Relaxed structures from a DFT study of a regular In-O bond near the interface of amorphous Al2O3 on amorphous InGaZnO4

They can include metastable forms and reference structures, such as a clean host or a free molecule. Learned potentials proposed many of the starting structures, and made any amorphous part.

A reaction's end (Al52Ga20H3In20NO158Zn20), relaxed in r2SCAN:
274
Lattice="11 0 0 0 11 0 0 0 25.6374" pbc="T T T"
O 7.567 9.46 0.188
O 0.355 9.914 0.19
Ga 8.291 3.66 0.33
In 2.579 3.929 0.492
Zn 6.742 0.153 0.643
Zn 3.565 0.51 0.727
O 5.719 7.179 0.662
In 9.479 9.133 0.888
Ga 5.697 5.27 1.075
In 10.942 6.122 1.141
In 3.583 7.493 1.107
O 1.395 7.68 1.087
O 5.88 3.166 1.177
O 8.987 5.207 1.159
O 3.847 5.37 1.294
O 9.124 2.518 1.604
O 3.306 9.767 1.595
H 8.987 0.882 1.673
O 3.154 2.207 1.672
Zn 0.016 2.888 1.66
O 0.564 0.982 1.754
Zn 1.449 9.555 1.842
H 6.965 8.993 2.106
O 9.033 10.947 2.081
O 0.947 4.473 2.154
O 5.589 0.2 2.293
O 9.733 7.588 2.416
Ga 5.711 2.034 2.567
O 6.38 5.503 2.844
Zn 8.408 5.683 3
H 8.21 8.485 3.023
Ga 10.569 0.325 3.143
O 4.245 7.707 3.129
N 7.283 8.896 3.062
Ga 2.806 2.006 3.462
O 0.391 9.686 3.497
Zn 8.792 2.745 3.555
In 4.099 9.851 3.56
O 7.178 1.804 3.659
O 1.119 6.703 3.686
O 4.585 2.617 3.937
Ga 10.763 7.907 3.937
Zn 5.021 4.71 4.035
Ga 1.354 4.862 3.959
O 2.734 0.337 4.181
In 6.119 7.441 4.154
In 7.155 10.739 4.249
O 1.556 2.995 4.324
O 9.326 4.413 4.271
O 10.124 1.42 4.517
Zn 2.931 7.064 4.454
O 3.207 5.124 4.591
O 7.968 6.795 4.958
O 5.559 9.49 5.021
Zn 1.516 10.102 5.164
O 2.873 8.782 5.262
O 6.227 4.143 5.489
O 8.697 10.045 5.501
Ga 5.626 2.405 5.575
Zn 0.075 2.982 5.667
O 10.58 8.085 5.712
O 0.811 4.926 5.88
O 6.665 0.996 6.012
In 8.259 4.927 5.985
O 5.122 6.754 5.976
In 9.688 0.547 6.506
In 2.737 4.106 6.453
O 4.077 2.379 6.634
In 8.606 8.194 6.558
In 4.441 8.57 6.708
Zn 0.202 6.528 6.768
O 0.728 10.749 6.799
O 9.656 2.647 7.022
Zn 2.658 0.983 7.164
O 1.43 2.568 7.193
O 4.144 10.574 7.345
Zn 5.627 5.439 7.362
O 9.314 6.305 7.406
O 1.495 7.636 7.694
O 6.879 8.813 7.696
In 6.341 10.915 7.731
O 7.361 4.432 7.813
Ga 0.76 9.294 7.985
O 3.99 4.56 8.062
O 8.406 0.425 8.197
In 8.054 2.576 8.543
Ga 4.369 2.749 8.599
O 6.038 1.917 8.696
O 10.041 9.1 8.702
In 0.2 3.084 8.833
O 4.199 8.341 8.86
Zn 8.432 5.551 9.053
O 3.276 1.241 9.155
Ga 3.821 10.204 9.197
O 5.947 6.138 9.263
Zn 2.321 7.467 9.408
O 1.945 9.81 9.366
O 10.91 1.171 9.609
O 9.391 3.847 9.659
In 6.268 8.18 9.652
O 5.646 10.392 9.828
O 1.668 3.948 10.006
In 9.347 10.937 10.049
Zn 1.625 0.554 10.137
O 8.279 7.118 10.246
Ga 9.976 7.915 10.186
Ga 4.71 5.309 10.334
O 4.521 3.454 10.412
O 0.467 6.932 10.424
Zn 6.077 1.284 10.588
O 8.032 1.52 10.611
O 3.24 6.454 10.723
Ga 2.845 3.05 11.194
O 9.749 9.381 11.362
In 1.163 5.361 11.62
O 2.171 1.439 11.718
In 9.177 2.858 11.731
O 3.394 9.367 11.82
O 5.441 5.941 12.017
Zn 7.527 6.299 11.981
Ga 4.225 7.527 11.969
O 5.902 8.496 11.959
O 5.192 1.232 12.259
O 10.948 3.682 12.263
O 8.116 4.55 12.403
Zn 4.998 10.335 12.394
O 2.811 4.29 12.53
O 10.101 1.072 12.768
Ga 0.924 1.279 13.039
Ga 9.8 8.947 13.153
O 8.31 7.746 13.251
Ga 2.284 9.115 13.302
Zn 4.346 4.914 13.417
O 0.55 8.28 13.443
O 3.257 7.352 13.498
Ga 5.919 2.051 13.693
O 0.567 5.619 13.677
O 7.773 2.192 13.767
Ga 6.695 8.444 13.768
O 1.532 10.757 13.884
O 5.863 3.858 14.023
Al 0.053 3.994 14.05
Al 7.75 4.065 14.058
O 6.258 10.198 14.061
O 0.987 2.521 14.347
O 9.501 9.94 14.649
Al 0.651 6.995 14.678
In 9.304 1.072 14.786
O 9.44 3.797 14.847
O 7.479 5.581 15.044
O 3.131 9.246 15.088
O 5.739 7.608 15.216
O 4.13 5.703 15.34
Al 3.658 7.519 15.313
O 5.317 1.453 15.378
Al 1.957 10.452 15.613
O 10.225 7.25 15.661
Al 6.189 10.935 15.664
O 3.079 3.406 15.831
Al 5.832 5.684 15.813
O 1.991 6.788 15.758
Al 1.418 2.523 16.087
O 0.676 4.268 16.127
Al 2.465 5.056 16.082
Al 8.654 6.5 16.051
Al 9.844 8.987 16.134
O 7.825 0.322 16.221
O 2.262 0.998 16.305
Al 4.602 2.765 16.41
O 8.185 8.246 16.367
O 0.509 9.669 16.364
O 10.543 1.869 16.483
Al 9.833 3.577 16.666
O 5.75 4.102 16.773
O 5.544 9.755 16.791
Al 6.511 8.213 16.926
O 8.081 2.813 17.241
O 8.936 5.148 17.197
O 3.978 7.674 17.29
O 6.648 6.385 17.366
Al 7.285 4.329 17.615
O 2.759 10.179 17.723
Al 7.902 1.158 17.773
Al 4.211 9.316 17.848
O 4.308 1.943 17.93
O 2.545 5.213 17.857
Al 2.653 1.058 18.14
O 1.553 2.574 18.064
Al 1.023 9.59 18.067
Al 2.747 6.881 18.321
O 10.327 3.512 18.498
O 10.181 9.094 18.496
O 6.491 0.535 18.645
Al 10.891 1.787 18.625
Al 1.158 4.308 18.608
O 1.386 7.955 18.563
O 6.742 8.498 18.711
O 0.867 0.198 18.828
O 9.325 0.814 18.753
O 0.125 5.753 18.867
Al 7.211 6.787 19.139
Al 9.465 5.049 19.194
O 7.475 4.745 19.327
O 8.95 6.841 19.326
Al 10.703 7.439 19.252
Al 5.13 1.52 19.468
O 4.567 9.35 19.637
Al 9.497 10.296 19.633
Al 6.395 9.973 19.782
O 3.346 0.901 19.891
O 3.473 6.744 19.935
O 1.873 4.247 20.331
O 0.45 1.907 20.443
O 6.006 2.806 20.448
O 5.967 6.392 20.356
O 8.011 10.163 20.495
Al 0.985 0.196 20.708
Al 4.859 7.765 20.735
Al 6.176 4.626 20.778
O 2.082 9.753 20.837
O 5.586 0.359 20.878
O 9.784 4.7 20.921
Al 3.764 10.477 20.927
Al 2.962 5.469 21.036
O 0.117 7.472 20.984
O 10.46 10.351 21.071
Al 1.306 2.996 21.459
O 6.211 8.783 21.465
O 4.391 4.576 21.627
Al 1.683 8.161 21.748
Al 6.616 1.664 21.807
Al 0.072 5.768 21.781
O 3.626 8.217 22.004
O 1.834 6.265 22.14
Al 7.611 9.614 22.122
O 8.29 2.323 22.242
O 7.215 4.832 22.294
Al 8.905 4.17 22.377
O 1.017 0.462 22.531
O 2.706 2.46 22.482
O 0.425 3.947 22.627
O 3.874 10.92 22.732
Al 4.155 3.372 22.907
Al 10.636 10.231 22.862
O 7.012 0.099 23.002
O 9.075 9.066 22.982
O 5.625 2.4 23.116
O 9.805 5.911 23.069
Al 2.494 0.859 23.291
O 0.796 8.845 23.252
O 5.073 6.431 23.617
Al 4.167 7.885 23.625
Al 6.612 5.718 23.709
Al 9.3 7.439 23.717
Al 5.358 10.811 23.696
Al 8.711 1.69 23.865
O 10.019 0.51 24.196
O 9.319 3.514 24.216
O 7.616 7.126 24.191
O 5.38 9.112 24.228
Al 0.102 3.922 24.325
O 4.069 3.471 24.677
O 2.867 8.025 24.763
O 2.21 0.567 24.959
Al 5.721 2.638 25.012
Al 1.096 8.363 24.976
O 6.701 4.572 25.102
O 5.179 0.795 25.183
O 7.507 1.921 25.177
O 0.997 5.144 25.192
O 10.294 7.652 25.173
Al 6.561 8.174 25.161
O 0.603 2.577 25.352
Al 0.517 0.751 25.504

A reaction's end (Al52Ga20H3In20NO158Zn20), relaxed in HSE06:
274
Lattice="11 0 0 0 11 0 0 0 25.6374" pbc="T T T"
Ga 8.296 3.722 0.225
O 7.594 9.455 0.155
O 0.311 9.919 0.199
In 2.546 3.925 0.458
Zn 6.907 0.213 0.648
O 5.69 7.143 0.561
Zn 3.533 0.548 0.665
O 8.992 5.334 0.945
Ga 5.624 5.191 0.987
In 9.458 9.123 0.975
O 5.752 3.115 1.103
In 10.962 6.159 1.137
In 3.591 7.519 1.093
O 1.423 7.717 1.092
O 3.797 5.387 1.239
O 3.007 2.2 1.638
Zn 10.931 2.903 1.617
O 3.338 9.828 1.606
O 0.285 0.971 1.691
O 9.003 2.78 1.67
Zn 1.461 9.619 1.824
H 6.622 7.57 1.949
O 0.875 4.487 2.178
O 5.834 0.242 2.341
O 9.795 7.584 2.44
H 7.046 9.07 2.42
O 8.759 10.546 2.493
Ga 5.79 2.083 2.559
O 6.388 5.323 2.7
H 8.103 7.854 2.732
N 7.111 8.097 2.683
Zn 8.335 5.336 2.757
Ga 10.335 0.264 3.081
O 4.336 7.742 3.114
Ga 2.839 2.048 3.447
O 0.412 9.739 3.483
In 4.199 9.912 3.526
Zn 8.862 2.772 3.616
O 1.136 6.729 3.704
O 7.123 2.054 3.831
O 4.603 2.661 3.882
Ga 10.799 7.962 3.942
Zn 5.041 4.733 3.96
Ga 1.373 4.886 3.95
O 2.841 0.386 4.163
O 1.604 3.021 4.344
O 9.242 4.538 4.276
Zn 2.953 7.107 4.319
In 7.339 10.956 4.256
O 10.1 1.425 4.493
O 3.238 5.155 4.545
In 6.056 7.587 4.518
O 5.813 9.656 4.781
O 2.906 8.849 5.15
Zn 1.55 10.203 5.059
O 7.817 6.963 5.336
Ga 5.723 2.472 5.52
O 6.164 4.277 5.541
O 8.726 10.073 5.559
Zn 0.16 2.971 5.702
O 10.637 8.105 5.731
O 0.882 4.933 5.877
In 8.267 5.055 6.011
O 6.737 1.069 6.086
O 4.933 6.876 6.153
In 2.812 4.072 6.377
In 9.739 0.563 6.528
O 4.155 2.355 6.593
Zn 0.32 6.558 6.738
In 8.734 8.264 6.735
O 0.784 10.765 6.755
O 9.744 2.628 7.04
In 3.808 8.371 6.972
Zn 2.754 0.978 7.121
O 1.512 2.566 7.199
O 4.142 10.452 7.339
Zn 5.626 5.443 7.385
O 9.488 6.289 7.458
O 1.726 7.738 7.646
In 6.358 10.858 7.695
O 7.429 4.459 7.819
O 7.065 8.874 7.883
Ga 0.805 9.345 7.949
O 3.989 4.524 8.023
O 8.448 0.442 8.215
In 8.069 2.571 8.509
Ga 4.409 2.751 8.578
O 10.106 9.037 8.628
O 6.068 1.919 8.703
In 0.244 3.04 8.821
O 3.316 1.214 9.139
Zn 8.582 5.509 9.052
O 4.174 8.38 9.062
Ga 3.873 10.272 9.236
O 5.892 6.158 9.276
O 1.952 9.808 9.377
O 10.949 1.118 9.567
Zn 2.245 7.64 9.617
O 9.434 3.781 9.652
In 6.27 8.177 9.677
O 5.673 10.427 9.837
O 1.657 3.921 10.03
In 9.347 10.975 10.064
Zn 1.651 0.553 10.157
O 8.322 7.061 10.246
Ga 9.973 7.912 10.156
O 4.507 3.466 10.392
Ga 4.687 5.321 10.361
O 0.485 6.96 10.431
Zn 6.114 1.287 10.591
O 8.062 1.53 10.638
O 3.207 6.446 10.78
Ga 2.858 3.046 11.202
O 9.747 9.384 11.317
In 1.194 5.352 11.623
O 2.178 1.438 11.735
In 9.192 2.873 11.741
O 3.379 9.371 11.867
O 5.437 5.948 12.03
Zn 7.532 6.282 11.979
Ga 4.22 7.529 11.997
O 5.89 8.497 11.963
O 5.229 1.24 12.271
O 10.942 3.717 12.266
O 8.11 4.532 12.412
Zn 4.993 10.347 12.412
O 2.83 4.278 12.534
O 10.129 1.099 12.791
Ga 0.95 1.278 13.079
Ga 9.794 8.938 13.119
O 8.296 7.764 13.221
Zn 4.354 4.909 13.436
O 0.542 8.283 13.445
Ga 2.284 9.119 13.35
O 3.262 7.36 13.529
Ga 5.934 2.052 13.717
O 0.603 5.622 13.673
O 7.784 2.194 13.804
Ga 6.687 8.445 13.772
O 1.534 10.757 13.932
O 5.874 3.856 14.041
Al 0.058 4.007 14.047
Al 7.759 4.064 14.072
O 6.246 10.192 14.079
O 1.011 2.554 14.349
O 9.489 9.94 14.607
Al 0.652 6.991 14.678
In 9.303 1.067 14.793
O 9.453 3.829 14.85
O 7.478 5.581 15.05
O 3.113 9.234 15.122
O 5.746 7.606 15.222
Al 3.651 7.51 15.337
O 5.321 1.453 15.394
O 4.132 5.701 15.357
O 10.204 7.24 15.629
Al 1.951 10.441 15.67
Al 6.187 10.932 15.679
Al 5.835 5.677 15.823
O 1.983 6.78 15.769
O 3.08 3.408 15.851
Al 1.412 2.531 16.096
Al 2.463 5.054 16.1
Al 8.64 6.495 16.071
Al 9.831 8.977 16.07
O 7.826 0.312 16.224
O 0.679 4.271 16.153
O 2.246 1.004 16.319
Al 4.599 2.762 16.428
O 8.188 8.25 16.37
O 0.47 9.663 16.38
O 10.532 1.874 16.455
Al 9.836 3.578 16.665
O 5.75 4.098 16.787
O 5.535 9.749 16.797
Al 6.509 8.211 16.928
O 8.082 2.805 17.237
O 8.934 5.141 17.203
O 3.972 7.666 17.295
O 6.663 6.385 17.36
Al 7.291 4.317 17.617
O 2.728 10.162 17.695
Al 7.901 1.152 17.773
Al 4.192 9.313 17.842
O 4.292 1.931 17.936
O 2.54 5.214 17.869
Al 2.633 1.052 18.148
O 1.539 2.573 18.072
Al 0.988 9.577 18.088
Al 2.74 6.88 18.329
O 10.319 3.507 18.499
O 6.487 0.531 18.644
Al 10.888 1.789 18.642
Al 1.144 4.311 18.602
O 1.379 7.945 18.571
O 10.191 9.086 18.556
O 9.327 0.81 18.747
O 6.732 8.486 18.71
O 0.866 0.2 18.83
O 0.112 5.749 18.872
Al 7.206 6.778 19.139
Al 9.459 5.046 19.2
O 7.466 4.734 19.326
O 8.941 6.829 19.33
Al 10.695 7.432 19.272
Al 5.115 1.497 19.466
O 4.553 9.344 19.624
Al 9.488 10.301 19.642
Al 6.383 9.96 19.782
O 3.34 0.872 19.884
O 3.473 6.74 19.938
O 1.863 4.253 20.325
O 5.957 6.38 20.345
O 0.444 1.906 20.446
O 5.984 2.792 20.438
O 7.999 10.168 20.488
Al 0.972 0.193 20.712
Al 4.857 7.759 20.727
Al 6.156 4.613 20.766
O 2.058 9.746 20.832
O 5.574 0.343 20.875
O 9.777 4.697 20.928
Al 3.747 10.448 20.935
Al 2.956 5.467 21.033
O 0.11 7.458 20.998
O 10.442 10.364 21.076
Al 1.303 3.001 21.45
O 6.212 8.78 21.438
O 4.378 4.555 21.611
Al 6.597 1.65 21.784
Al 0.075 5.759 21.793
Al 1.67 8.158 21.75
O 3.623 8.251 21.986
O 1.843 6.276 22.137
Al 7.608 9.606 22.111
O 8.26 2.319 22.207
O 7.194 4.826 22.278
Al 8.872 4.162 22.356
O 1.002 0.451 22.525
O 2.692 2.439 22.46
O 0.455 3.971 22.62
O 3.861 10.921 22.739
Al 4.14 3.347 22.882
Al 10.62 10.22 22.857
O 7.017 0.099 22.99
O 9.069 9.052 22.965
O 5.599 2.359 23.101
O 9.818 5.908 23.086
Al 2.469 0.851 23.285
O 0.788 8.845 23.252
O 5.052 6.439 23.549
Al 4.157 7.899 23.608
Al 6.586 5.73 23.678
Al 9.307 7.438 23.734
Al 5.359 10.817 23.688
Al 8.677 1.669 23.818
O 9.988 0.506 24.159
O 9.3 3.511 24.15
O 7.606 7.123 24.151
O 5.388 9.112 24.189
Al 0.076 3.952 24.303
O 4.039 3.447 24.646
O 2.868 8.057 24.759
O 2.14 0.58 24.95
Al 5.688 2.584 24.982
Al 1.081 8.389 24.984
O 6.668 4.559 25.06
Al 6.574 8.193 25.117
O 5.19 0.763 25.193
O 7.51 1.928 25.152
O 0.993 5.136 25.201
O 10.298 7.675 25.186
O 0.533 2.59 25.328
Al 0.427 0.759 25.474

A reaction's end (Al52Ga20H3In20NO158Zn20), relaxed in HSE06:
274
Lattice="11 0 0 0 11 0 0 0 25.6374" pbc="T T T"
O 7.56 9.437 0.191
O 0.343 9.902 0.158
Ga 8.298 3.651 0.308
In 2.588 3.931 0.474
Zn 6.715 0.125 0.621
O 5.705 7.18 0.64
Zn 3.56 0.518 0.717
In 9.477 9.116 0.854
O 8.996 5.196 1.14
Ga 5.685 5.272 1.051
In 10.941 6.112 1.121
In 3.579 7.497 1.085
O 1.391 7.668 1.063
O 5.862 3.157 1.165
O 3.838 5.379 1.259
H 8.995 0.848 1.645
O 9.124 2.52 1.592
Zn 0.021 2.881 1.619
O 3.295 9.763 1.58
O 0.562 0.968 1.723
O 3.125 2.221 1.664
Zn 1.437 9.556 1.805
H 6.988 9.012 2.098
O 9.053 10.926 2.051
O 0.928 4.473 2.157
O 5.555 0.2 2.26
O 9.742 7.6 2.386
Ga 5.716 2.021 2.553
O 6.359 5.51 2.821
Zn 8.387 5.648 2.97
H 8.215 8.492 3.023
Ga 10.576 0.318 3.114
O 4.24 7.717 3.104
N 7.29 8.905 3.056
Ga 2.806 2.008 3.454
Zn 8.796 2.711 3.544
O 0.401 9.687 3.48
In 4.09 9.857 3.53
O 7.181 1.758 3.63
O 1.128 6.704 3.678
O 4.591 2.602 3.922
Ga 1.366 4.863 3.949
Ga 10.775 7.908 3.899
Zn 5.02 4.698 4.026
In 6.106 7.452 4.113
O 2.733 0.334 4.156
O 1.574 3.001 4.334
O 9.267 4.396 4.27
In 7.15 10.73 4.253
Zn 2.936 7.068 4.435
O 10.138 1.4 4.499
O 3.211 5.126 4.591
O 7.933 6.798 4.933
O 5.547 9.5 4.979
Zn 1.522 10.098 5.152
O 2.88 8.78 5.26
O 6.217 4.127 5.474
O 8.674 10.055 5.517
Ga 5.606 2.398 5.571
Zn 0.078 2.994 5.673
O 10.546 8.078 5.666
O 0.815 4.934 5.865
O 6.651 0.999 6.004
In 8.212 4.947 5.957
O 5.143 6.781 5.959
In 2.729 4.102 6.439
In 9.697 0.539 6.49
In 8.576 8.181 6.498
O 4.071 2.383 6.632
Zn 0.187 6.546 6.739
In 4.459 8.596 6.671
O 0.725 10.74 6.793
O 9.672 2.611 7.019
Zn 2.663 1.005 7.177
O 1.429 2.587 7.208
O 4.173 10.595 7.318
Zn 5.606 5.463 7.368
O 9.288 6.323 7.365
O 1.451 7.65 7.713
O 6.901 8.826 7.689
In 6.371 10.923 7.724
O 7.362 4.44 7.792
O 3.984 4.556 8.026
Ga 0.768 9.319 8.012
O 8.422 0.439 8.189
In 8.063 2.582 8.512
Ga 4.386 2.766 8.596
O 6.056 1.929 8.703
O 4.213 8.358 8.81
O 10.072 9.142 8.765
In 0.21 3.061 8.857
Zn 8.455 5.558 9.022
Ga 3.848 10.224 9.149
O 3.297 1.251 9.157
O 5.94 6.152 9.273
Zn 2.344 7.49 9.393
O 1.986 9.83 9.364
O 9.387 3.827 9.631
In 6.261 8.186 9.626
O 10.949 1.164 9.655
O 5.661 10.385 9.797
O 1.661 3.964 10.005
In 9.377 10.931 10.023
Zn 1.669 0.552 10.192
O 8.296 7.112 10.242
Ga 9.979 7.934 10.221
O 4.513 3.486 10.397
Ga 4.725 5.333 10.374
O 0.473 6.959 10.464
Zn 6.116 1.252 10.585
O 8.069 1.492 10.616
O 3.269 6.503 10.722
Ga 2.844 3.08 11.183
O 9.737 9.4 11.393
In 1.185 5.394 11.618
In 9.165 2.852 11.724
O 2.179 1.483 11.761
O 3.38 9.386 11.888
O 5.45 5.961 12.038
Zn 7.538 6.294 11.982
Ga 4.222 7.556 11.997
O 5.89 8.513 11.964
O 10.921 3.736 12.19
O 5.25 1.235 12.269
O 8.122 4.536 12.417
Zn 4.981 10.352 12.447
O 2.829 4.34 12.495
O 10.141 1.161 12.851
Ga 0.967 1.316 13.118
Ga 9.791 8.932 13.172
O 8.294 7.749 13.252
Zn 4.349 4.933 13.439
Ga 2.271 9.117 13.354
O 3.265 7.35 13.526
O 0.545 8.273 13.481
Ga 5.938 2.062 13.717
O 0.594 5.603 13.706
O 7.787 2.21 13.823
Ga 6.683 8.444 13.775
Al 10.997 3.998 13.939
O 1.532 10.774 13.938
O 5.868 3.866 14.03
Al 7.759 4.075 14.079
O 6.251 10.194 14.088
O 1.023 2.641 14.364
Al 0.651 6.978 14.708
O 9.494 9.932 14.658
In 9.298 1.058 14.817
O 9.474 3.866 14.861
O 7.476 5.581 15.062
O 3.111 9.236 15.118
O 5.742 7.61 15.228
Al 3.658 7.513 15.337
O 5.319 1.456 15.39
O 4.139 5.703 15.365
O 10.212 7.237 15.669
Al 1.954 10.447 15.671
Al 6.188 10.937 15.685
Al 5.838 5.679 15.835
O 1.994 6.772 15.782
O 3.08 3.41 15.867
Al 1.402 2.542 16.124
Al 2.495 5.06 16.134
Al 8.643 6.491 16.083
Al 9.838 8.973 16.133
O 7.823 0.313 16.238
O 2.247 1.013 16.318
O 10.534 1.88 16.433
Al 4.601 2.76 16.433
O 0.71 4.272 16.393
O 8.186 8.24 16.388
O 0.491 9.662 16.389
Al 9.844 3.575 16.686
O 5.754 4.094 16.787
O 5.541 9.756 16.804
Al 6.505 8.211 16.936
O 8.081 2.8 17.238
O 8.925 5.134 17.216
O 3.98 7.682 17.299
O 6.651 6.385 17.372
Al 7.289 4.309 17.627
O 2.74 10.175 17.706
Al 7.908 1.152 17.785
O 4.303 1.926 17.942
O 2.604 5.225 17.898
Al 4.204 9.324 17.853
O 1.54 2.538 18.111
Al 1.004 9.578 18.092
Al 2.644 1.053 18.156
Al 2.759 6.893 18.341
O 10.294 3.483 18.526
Al 1.126 4.322 18.489
O 10.182 9.077 18.522
O 1.387 7.947 18.578
O 6.495 0.532 18.654
Al 10.898 1.788 18.701
O 6.729 8.486 18.72
O 9.336 0.805 18.755
O 0.101 5.75 18.84
O 0.858 0.18 18.86
Al 7.206 6.776 19.145
Al 9.459 5.038 19.203
O 7.46 4.735 19.334
O 8.94 6.827 19.339
Al 10.694 7.422 19.258
Al 5.126 1.502 19.477
O 4.563 9.352 19.634
Al 9.505 10.29 19.641
Al 6.394 9.966 19.788
O 3.352 0.874 19.893
O 3.482 6.759 19.95
O 1.843 4.266 20.297
O 5.993 2.8 20.448
O 5.968 6.387 20.365
O 0.446 1.884 20.485
O 8.014 10.156 20.488
Al 0.98 0.173 20.734
Al 4.866 7.763 20.738
Al 6.164 4.619 20.779
O 2.073 9.735 20.838
O 5.593 0.352 20.885
O 9.78 4.689 20.925
Al 3.755 10.45 20.933
Al 2.951 5.46 21.009
O 0.117 7.446 20.984
O 10.451 10.341 21.086
Al 1.316 3.018 21.431
O 6.214 8.79 21.456
O 4.378 4.568 21.617
Al 1.68 8.141 21.742
Al 6.613 1.667 21.798
Al 0.083 5.745 21.775
O 3.634 8.241 21.998
O 1.847 6.264 22.131
Al 7.614 9.617 22.115
O 8.279 2.326 22.231
O 7.203 4.825 22.295
Al 8.893 4.172 22.373
O 2.698 2.451 22.465
O 1.019 0.421 22.55
O 0.451 3.961 22.616
O 3.871 10.922 22.725
Al 4.149 3.359 22.891
Al 10.631 10.21 22.869
O 7.026 0.103 22.998
O 9.067 9.055 22.98
O 5.616 2.386 23.108
O 9.808 5.897 23.062
O 0.783 8.813 23.241
Al 2.491 0.857 23.283
O 5.084 6.456 23.606
Al 4.171 7.902 23.615
Al 6.607 5.717 23.705
Al 9.304 7.425 23.701
Al 5.362 10.824 23.671
Al 8.697 1.681 23.845
O 10.003 0.501 24.18
O 9.32 3.509 24.194
O 7.621 7.116 24.182
O 5.388 9.125 24.213
Al 0.101 3.912 24.303
O 4.066 3.467 24.659
O 2.87 8.029 24.752
O 2.208 0.57 24.951
Al 5.717 2.634 25.002
Al 1.094 8.349 24.96
O 6.695 4.576 25.102
Al 6.555 8.164 25.138
O 5.178 0.794 25.163
O 7.504 1.933 25.16
O 0.997 5.113 25.197
O 10.293 7.637 25.159
O 0.587 2.561 25.322
Al 0.51 0.742 25.474
